Relaxed point defects in Zr2AlN (P63/mmc)

Each is one defect in a periodic cell, named by the atoms that it adds and removes. Nearby atoms may have rearranged, and its site needn't be the most stable one. Unless it was free, the lattice is the bulk crystal's, which may come from another functional.

One interstitial Si atom (Al18N18SiZr36), relaxed in r2SCAN with the lattice free:
73
Lattice="9.7398 0.0001 0 4.8699 -8.4349 0 0 0 -14.4183" pbc="T T T"
N 6.497 -5.649 -14.373
N 9.726 -5.63 -14.409
N 12.994 -5.647 -14.399
N 4.867 -2.862 -14.409
N 8.12 -2.841 -14.4
N 11.367 -2.837 -14.382
N 0.029 -0.019 -14.409
N 3.248 -0.023 -14.4
Zr 9.772 -7.523 -13.195
Zr 12.977 -7.548 -13.195
Zr 6.483 -1.876 -13.195
Zr 11.35 -4.724 -13.112
Zr 3.27 -1.908 -13.112
Zr 9.742 -1.879 -13.113
Zr 6.525 -7.503 -13.014
Zr 4.878 -4.746 -13.014
Zr 8.089 -4.698 -13.014
Al 4.61 -7.197 -10.787
Al 11.55 -6.621 -10.787
Al 8.782 -6.508 -10.787
Si 6.497 -5.648 -10.787
Al 3.088 -3.725 -10.787
Al 9.868 -3.659 -10.787
Al 6.098 -3.24 -10.787
Al 1.665 -1.128 -10.787
Al 8 -1.105 -10.787
Al 4.811 -0.786 -10.787
Zr 6.525 -7.503 -8.56
Zr 4.878 -4.746 -8.56
Zr 8.089 -4.698 -8.56
Zr 11.35 -4.724 -8.461
Zr 3.27 -1.908 -8.461
Zr 9.742 -1.879 -8.461
Zr 9.772 -7.523 -8.378
Zr 12.977 -7.548 -8.378
Zr 6.483 -1.876 -8.379
N 6.497 -5.649 -7.2
N 9.726 -5.63 -7.165
N 12.994 -5.647 -7.174
N 4.867 -2.862 -7.165
N 8.12 -2.841 -7.174
N 11.367 -2.837 -7.191
N 0.029 -0.019 -7.165
N 3.248 -0.023 -7.174
N 6.497 -0.025 -7.1
Zr 4.888 -6.58 -5.918
Zr 8.108 -6.577 -5.918
Zr 11.365 -6.574 -5.86
Zr 3.249 -3.781 -5.911
Zr 6.496 -3.79 -5.918
Zr 9.739 -3.769 -5.911
Zr 1.634 -0.961 -5.911
Zr 4.865 -0.97 -5.86
Zr 8.132 -0.967 -5.86
Al 6.493 -7.501 -3.578
Al 9.692 -7.501 -3.578
Al 13.035 -7.489 -3.578
Al 4.895 -4.718 -3.578
Al 8.104 -4.726 -3.578
Al 11.358 -4.68 -3.578
Al 6.504 -1.956 -3.578
Al 3.228 -1.924 -3.578
Al 9.776 -1.908 -3.578
Zr 11.365 -6.574 -1.295
Zr 4.865 -0.97 -1.295
Zr 8.132 -0.967 -1.295
Zr 4.888 -6.58 -1.237
Zr 8.108 -6.577 -1.237
Zr 3.249 -3.781 -1.244
Zr 6.496 -3.79 -1.237
Zr 9.739 -3.769 -1.244
Zr 1.634 -0.961 -1.244
N 6.497 -0.025 -0.056
